Relaxed surfaces of LaFeB2O6 (R-3)

Miller indices refer to the conventional cell with roughly a = 4.9 Å, c = 16.1 Å. A slab's termination, or an adsorbate's site, needn't be the most stable one. Unless it was free, the lattice is the bulk crystal's, which may come from another functional.

A (10-14) slab (16 B, 8 Fe, 8 La and 48 O atoms), relaxed in r2SCAN+U:
80
Lattice="9.2377 0 0 -4.0375 8.3087 0 0 0 26.4257" pbc="T T F"
O 8.947 0.566 8.174
O 4.558 1.608 8.216
O 2.31 4.721 8.174
O -2.079 5.763 8.216
B 7.715 0.812 8.685
O 5.415 3.83 8.747
O 0.134 3.923 8.679
B 1.078 4.966 8.685
O -1.222 7.984 8.747
O 2.734 8.077 8.679
La 1.638 1.907 8.781
La 4.238 6.062 8.781
B 4.591 2.746 8.969
Fe -1.834 3.999 8.984
B -2.047 6.901 8.969
Fe 0.766 8.153 8.984
O 7.407 1.993 9.366
O 0.769 6.148 9.366
O 3.612 2.84 9.951
O -3.025 6.994 9.951
O 4.933 0.322 10.88
O -1.705 4.476 10.88
O 1.001 1.368 11.035
O 3.602 5.523 11.035
B 3.842 0.548 11.707
O 1.543 3.606 11.675
B 6.442 4.702 11.707
O 4.143 7.761 11.675
La 6.946 1.612 11.765
B 0.795 2.465 11.849
Fe 3.566 3.59 11.755
La 0.308 5.766 11.766
B 3.395 6.619 11.849
Fe -3.072 7.744 11.755
O 5.584 3.657 11.928
O -1.054 7.811 11.928
O 3.726 1.685 12.454
O 6.326 5.839 12.454
O -0.25 2.443 12.734
O 2.35 6.598 12.734
O 0.937 0.018 13.692
O 3.537 4.172 13.691
O 6.199 0.777 13.971
O -0.439 4.931 13.971
O 6.941 2.958 14.498
O 0.303 7.113 14.497
B 2.491 4.15 14.577
B 5.091 8.305 14.577
La 2.978 0.849 14.66
B 6.082 1.913 14.718
Fe -0.279 3.026 14.67
La 5.578 5.003 14.66
B -0.555 6.067 14.718
Fe 2.321 7.18 14.67
O 1.744 3.009 14.751
O 4.344 7.163 14.751
O -0.315 1.093 15.39
O 2.285 5.247 15.39
O 4.991 2.139 15.546
O -1.646 6.294 15.546
O -0.325 3.775 16.475
O 2.275 7.93 16.475
O 2.518 0.468 17.06
O 5.118 4.622 17.06
Fe 5.121 2.617 17.441
Fe -1.516 6.771 17.441
B -1.304 3.869 17.457
B 1.296 8.023 17.457
La 8.286 0.554 17.644
La 1.648 4.708 17.645
B 2.209 1.649 17.741
O 3.153 2.693 17.746
O 7.109 2.786 17.679
B 4.809 5.804 17.741
O 5.753 6.847 17.746
O 0.472 6.94 17.679
O 5.366 0.853 18.21
O -1.272 5.007 18.21
O 0.977 1.895 18.252
O 3.577 6.049 18.252

A (01-12) slab (12 B, 6 Fe, 6 La and 36 O atoms), relaxed in r2SCAN+U:
60
Lattice="6.1071 0 0 0 9.8019 0 0 0 26.735" pbc="T T F"
O 5.395 3.666 8.207
O 5.367 8.566 8.195
B 5.301 0.092 8.436
B 5.312 4.994 8.439
O 0.298 0.938 8.52
O 0.303 5.849 8.522
O 4.134 0.752 8.796
O 4.139 5.646 8.791
Fe 5.208 2.338 9.534
Fe 5.201 7.241 9.527
La 2.081 0.069 9.764
La 2.083 4.972 9.764
O 3.375 2.93 10.315
O 3.365 7.828 10.313
O 0.129 3.754 10.745
O 0.12 8.654 10.73
O 5.906 1.184 11.204
O 5.894 6.087 11.203
B 2.924 2.475 11.538
B 5.668 4.764 11.487
B 2.913 7.376 11.538
B 5.669 9.662 11.482
O 2.851 1.118 11.741
O 2.846 6.019 11.742
O 2.395 3.33 12.464
O 2.383 8.233 12.463
O 5.035 9.301 12.649
O 5.036 4.404 12.656
Fe 3.261 0 13.368
La 0.216 2.455 13.368
Fe 3.261 4.901 13.368
La 0.2 7.347 13.367
O 1.488 0.501 14.086
O 1.486 5.398 14.079
O 4.139 1.569 14.272
O 4.128 6.472 14.271
O 3.677 3.782 14.993
O 3.671 8.684 14.994
B 3.609 2.425 15.197
B 0.855 5.038 15.248
B 3.599 7.327 15.197
B 0.853 0.14 15.253
O 0.628 3.715 15.532
O 0.616 8.618 15.531
O 0.295 1.148 16.005
O 0.286 6.048 15.99
O 3.158 1.973 16.422
O 3.147 6.872 16.42
La 4.439 4.83 16.971
La 4.441 9.732 16.971
Fe 1.322 2.561 17.209
Fe 1.315 7.464 17.201
O 2.384 4.156 17.944
O 2.388 9.05 17.939
O 0.113 3.953 18.213
O 0.117 8.864 18.215
B 1.21 4.807 18.296
B 1.221 9.71 18.299
O 1.156 1.236 18.54
O 1.128 6.136 18.528
